Relaxed crystal structures

Na2(NH3)H2 (Cm), relaxed in r2SCAN+rVV10:
{"group": "Cm", "cell": {"a": 11.152, "b": 3.788, "c": 4.486, "beta": 91.47}, "sites": [["Na", "2a", 0, 0, 0], ["Na", "2a", 0.3768, 0, 0.4882], ["N", "2a", 0.6589, 0, 0.8814], ["H", "2a", 0.3507, 0, 0.9897], ["H", "2a", 0.6323, 0, 0.6624], ["H", "2a", 0.982, 0, 0.4942], ["H", "4b", 0.2169, 0.2907, 0.9122]]}

NaAlSnP2 (R3m), relaxed in r2SCAN+rVV10:
{"group": "R3m", "cell": {"a": 3.86, "c": 27.481}, "sites": [["Na", "3a", 0, 0, 0], ["Sn", "3a", 0, 0, 0.2331], ["P", "3a", 0, 0, 0.4041], ["Al", "3a", 0, 0, 0.767], ["P", "3a", 0, 0, 0.8537]]}

NaAlSnP2 (P3m1), relaxed in r2SCAN+rVV10:
{"group": "P3m1", "cell": {"a": 3.877, "c": 9.443}, "sites": [["Na", "1a", 0, 0, 0], ["P", "1b", "1/3", "2/3", 0.1946], ["Al", "1c", "2/3", "1/3", 0.2825], ["P", "1c", "2/3", "1/3", 0.5332], ["Sn", "1a", 0, 0, 0.6663]]}

NaAlSnP2 (R3m), relaxed in r2SCAN+rVV10:
{"group": "R3m", "cell": {"a": 3.866, "c": 27.097}, "sites": [["Na", "3a", 0, 0, 0], ["Sn", "3a", 0, 0, 0.2346], ["Al", "3a", 0, 0, 0.4334], ["P", "3a", 0, 0, 0.5213], ["P", "3a", 0, 0, 0.7368]]}

NaZnSnPS (R3m), relaxed in r2SCAN+rVV10:
{"group": "R3m", "cell": {"a": 3.834, "c": 26.683}, "sites": [["Na", "3a", 0, 0, 0], ["Sn", "3a", 0, 0, 0.2348], ["Zn", "3a", 0, 0, 0.4335], ["P", "3a", 0, 0, 0.5206], ["S", "3a", 0, 0, 0.7324]]}

NaGaSnP2 (R3m), relaxed in r2SCAN+rVV10:
{"group": "R3m", "cell": {"a": 3.857, "c": 27.133}, "sites": [["Na", "3a", 0, 0, 0], ["Sn", "3a", 0, 0, 0.2347], ["Ga", "3a", 0, 0, 0.4341], ["P", "3a", 0, 0, 0.5215], ["P", "3a", 0, 0, 0.7369]]}

NaAl2SnP3 (R3m), relaxed in r2SCAN+rVV10:
{"group": "R3m", "cell": {"a": 3.868, "c": 36.61}, "sites": [["Na", "3a", 0, 0, 0], ["Al", "3a", 0, 0, 0.1594], ["P", "3a", 0, 0, 0.2244], ["P", "3a", 0, 0, 0.384], ["Sn", "3a", 0, 0, 0.5924], ["Al", "3a", 0, 0, 0.7402], ["P", "3a", 0, 0, 0.8056]]}

NaAlSnP2 (P3m1), relaxed in r2SCAN+rVV10:
{"group": "P3m1", "cell": {"a": 3.852, "c": 9.217}, "sites": [["Na", "1a", 0, 0, 0], ["P", "1b", "1/3", "2/3", 0.2093], ["Al", "1c", "2/3", "1/3", 0.2989], ["P", "1c", "2/3", "1/3", 0.5588], ["Sn", "1b", "1/3", "2/3", 0.6971]]}

NaAlSnP2 (Pnma), relaxed in r2SCAN+rVV10:
{"group": "Pnma", "cell": {"a": 6.375, "b": 3.841, "c": 19.039}, "sites": [["Na", "4c", 0.7131, 0.75, 0.0289], ["Al", "4c", 0.5467, 0.75, 0.1862], ["Sn", "4c", 0.0424, 0.25, 0.1172], ["P", "4c", 0.4524, 0.25, 0.1196], ["P", "4c", 0.9225, 0.75, 0.1974]]}
